Relaxed surfaces of GeCoMn14 (Pm-3m)

Miller indices refer to the conventional cell with roughly a = 5.9 Å. A slab's termination, or an adsorbate's site, needn't be the most stable one. Unless it was free, the lattice is the bulk crystal's, which may come from another functional.

A (100) slab (2 Co, 2 Ge and 28 Mn atoms, net moment 19.3 μB), relaxed in r2SCAN with the first 16 atoms held:
32
Lattice="6.1328 0 0 0 6.1328 0 0 0 24.9754" pbc="T T F"
Mn 0 0 10.206
Mn 3.066 0 10.206
Mn 0 3.066 10.206
Co 3.066 3.066 10.206
Mn 1.57 1.57 11.703
Mn 4.563 1.57 11.703
Mn 1.57 4.563 11.703
Mn 4.563 4.563 11.703
Ge 0 0 13.273
Mn 3.066 0 13.273
Mn 0 3.066 13.273
Mn 3.066 3.066 13.273
Mn 1.57 1.57 14.843
Mn 4.563 1.57 14.843
Mn 1.57 4.563 14.843
Mn 4.563 4.563 14.843
Mn 3.066 0 7.154
Mn 0 3.066 7.154
Mn 3.066 3.066 7.166
Ge 0 0 7.409
Mn 1.594 1.594 8.708
Mn 4.539 1.594 8.708
Mn 1.594 4.539 8.708
Mn 4.539 4.539 8.708
Mn 3.066 0 16.35
Mn 0 3.066 16.35
Co 3.066 3.066 16.318
Mn 0 0 16.4
Mn 1.59 1.59 17.82
Mn 4.543 1.59 17.82
Mn 1.59 4.543 17.82
Mn 4.543 4.543 17.82

A (110) slab (3 Co, 3 Ge and 42 Mn atoms, net moment 27.9 μB), relaxed in r2SCAN with the first 16 atoms held:
48
Lattice="6.1328 0 0 0 8.6731 0 0 0 25.1737" pbc="T T F"
Mn 0 0 11.477
Co 3.066 0 11.477
Mn 1.57 2.116 11.477
Mn 4.563 2.116 11.477
Ge 0 4.337 11.477
Mn 3.066 4.337 11.477
Mn 1.57 6.557 11.477
Mn 4.563 6.557 11.477
Mn 1.57 0 13.592
Mn 4.563 0 13.592
Mn 0 2.168 13.645
Mn 3.066 2.168 13.645
Mn 0 6.505 13.645
Mn 3.066 6.505 13.645
Mn 1.57 4.337 13.697
Mn 4.563 4.337 13.697
Mn 1.597 2.231 7.083
Mn 4.536 2.231 7.083
Mn 1.597 6.442 7.083
Mn 4.536 6.442 7.083
Ge 0 0 7.169
Mn 3.066 0 7.217
Mn 0 4.337 7.264
Co 3.066 4.337 7.415
Mn 0 2.174 9.272
Mn 3.066 2.161 9.282
Mn 1.556 4.337 9.332
Mn 4.577 4.337 9.332
Mn 0 6.499 9.272
Mn 3.066 6.512 9.282
Mn 1.572 0 9.375
Mn 4.561 0 9.375
Ge 0 0 15.701
Co 3.066 4.337 15.749
Mn 3.066 0 15.848
Mn 1.575 2.219 15.836
Mn 4.558 2.219 15.836
Mn 1.575 6.454 15.836
Mn 4.558 6.454 15.836
Mn 0 4.337 15.852
Mn 1.478 0 17.918
Mn 4.655 0 17.918
Mn 1.627 4.337 17.856
Mn 4.506 4.337 17.856
Mn 3.066 2.138 18.004
Mn 0 2.223 18.003
Mn 0 6.45 18.003
Mn 3.066 6.535 18.004

A (210) slab (4 Co, 4 Ge and 56 Mn atoms, net moment 37.1 μB), relaxed in r2SCAN with the first 28 atoms held:
64
Lattice="6.1328 0 0 0 13.7134 0 0 0 25.1845" pbc="T T F"
Ge 0 2.743 10.519
Mn 3.066 2.743 10.519
Mn 0 9.599 10.519
Mn 3.066 9.599 10.519
Mn 1.57 4.849 11.221
Mn 4.563 4.849 11.221
Mn 1.57 11.673 11.155
Mn 4.563 11.673 11.155
Mn 0 0 11.89
Mn 3.066 0 11.89
Mn 0 6.857 11.89
Co 3.066 6.857 11.89
Mn 1.57 2.04 12.625
Mn 4.563 2.04 12.625
Mn 1.57 8.864 12.559
Mn 4.563 8.864 12.559
Mn 0 4.114 13.261
Mn 3.066 4.114 13.261
Ge 0 10.971 13.261
Mn 3.066 10.971 13.261
Mn 1.57 6.188 13.897
Mn 4.563 6.188 13.897
Mn 1.57 13.077 13.964
Mn 4.563 13.077 13.964
Mn 0 1.371 14.633
Co 3.066 1.371 14.633
Mn 0 8.228 14.633
Mn 3.066 8.228 14.633
Mn 1.624 12.898 7.203
Mn 4.509 12.898 7.203
Mn 0 1.275 7.744
Mn 3.066 1.348 7.752
Mn 3.066 8.107 7.844
Ge 0 8.295 8.033
Mn 1.509 3.433 8.471
Mn 4.624 3.433 8.471
Mn 1.584 10.321 8.487
Mn 4.549 10.321 8.487
Mn 0 5.665 8.995
Mn 0 12.343 9.146
Mn 3.066 5.484 9.184
Co 3.066 12.306 9.203
Mn 1.574 0.648 9.795
Mn 4.559 0.648 9.795
Mn 1.609 7.535 9.934
Mn 4.523 7.535 9.934
Mn 1.596 3.359 15.318
Mn 4.537 3.359 15.318
Mn 1.551 10.288 15.272
Mn 4.582 10.288 15.272
Ge 0 5.447 16.026
Mn 3.066 5.442 15.959
Mn 3.066 12.359 15.99
Mn 0 12.34 16.058
Mn 1.567 0.706 16.637
Mn 4.566 0.706 16.637
Mn 1.582 7.56 16.714
Mn 4.551 7.56 16.714
Co 3.066 9.654 17.083
Mn 0 2.875 17.315
Mn 0 9.627 17.252
Mn 3.066 2.777 17.381
Mn 1.623 11.56 18.001
Mn 4.51 11.56 18.001

A (310) slab (6 Co, 6 Ge and 84 Mn atoms, net moment 56.2 μB), relaxed in r2SCAN with the first 40 atoms held:
96
Lattice="6.1328 0 0 0 19.3936 0 0 0 27.8087" pbc="T T F"
Mn 0 4.848 11.988
Mn 3.066 4.848 11.988
Mn 1.57 9.744 12.012
Mn 4.563 9.744 12.012
Mn 0 14.545 11.988
Mn 3.066 14.545 11.988
Mn 1.57 19.347 11.965
Mn 4.563 19.347 11.965
Mn 1.57 16.508 12.911
Mn 4.563 16.508 12.911
Ge 0 1.939 12.958
Mn 3.066 1.939 12.958
Mn 1.57 6.764 13.005
Mn 4.563 6.764 13.005
Mn 0 11.636 12.958
Co 3.066 11.636 12.958
Mn 0 8.727 13.928
Mn 3.066 8.727 13.928
Mn 1.57 13.529 13.904
Mn 4.563 13.529 13.904
Mn 0 18.424 13.928
Mn 3.066 18.424 13.928
Mn 1.57 3.926 13.951
Mn 4.563 3.926 13.951
Mn 1.57 0.946 14.944
Mn 4.563 0.946 14.944
Mn 0 5.818 14.897
Co 3.066 5.818 14.897
Mn 1.57 10.69 14.851
Mn 4.563 10.69 14.851
Ge 0 15.515 14.897
Mn 3.066 15.515 14.897
Mn 1.57 7.711 15.844
Mn 4.563 7.711 15.844
Mn 0 2.909 15.867
Mn 3.066 2.909 15.867
Mn 0 12.606 15.867
Mn 3.066 12.606 15.867
Mn 1.57 17.501 15.891
Mn 4.563 17.501 15.891
Mn 3.066 19.288 7.233
Ge 0 0.085 7.416
Mn 1.614 2.051 8.139
Mn 4.519 2.051 8.139
Mn 0 16.51 8.136
Mn 3.066 16.487 8.173
Mn 3.066 13.591 9.107
Mn 0 3.847 9.213
Mn 1.588 18.385 9.169
Mn 4.545 18.385 9.169
Ge 0 13.66 9.35
Co 3.066 3.786 9.362
Mn 3.066 0.965 10.045
Mn 1.589 5.807 10.02
Mn 4.544 5.807 10.02
Mn 0 1.004 10.058
Mn 0 10.695 10.058
Mn 3.066 10.666 10.072
Mn 1.594 15.592 10.078
Mn 4.538 15.592 10.078
Mn 1.557 2.908 11.048
Mn 4.576 2.908 11.048
Ge 0 7.765 10.987
Mn 0 17.445 11.019
Mn 3.066 7.805 11.055
Mn 1.6 12.548 11.084
Mn 4.533 12.548 11.084
Co 3.066 17.469 11.066
Ge 0 9.753 16.745
Mn 0 0.012 16.836
Co 3.066 0 16.809
Mn 1.578 4.843 16.779
Mn 4.555 4.843 16.779
Mn 1.546 14.548 16.844
Mn 4.587 14.548 16.844
Mn 3.066 9.7 16.886
Mn 1.584 1.874 17.765
Mn 4.549 1.874 17.765
Mn 0 6.783 17.8
Mn 3.066 6.815 17.818
Mn 3.066 16.5 17.794
Mn 1.567 11.701 17.85
Mn 4.566 11.701 17.85
Mn 0 16.538 17.855
Co 3.066 13.663 18.701
Mn 1.591 18.478 18.701
Mn 4.542 18.478 18.701
Mn 1.487 8.803 18.756
Mn 4.646 8.803 18.756
Mn 0 13.619 18.775
Mn 1.584 15.533 19.68
Mn 4.549 15.533 19.68
Mn 3.066 10.739 19.79
Mn 0 10.812 19.816
Mn 1.626 12.815 20.608
Mn 4.506 12.815 20.608
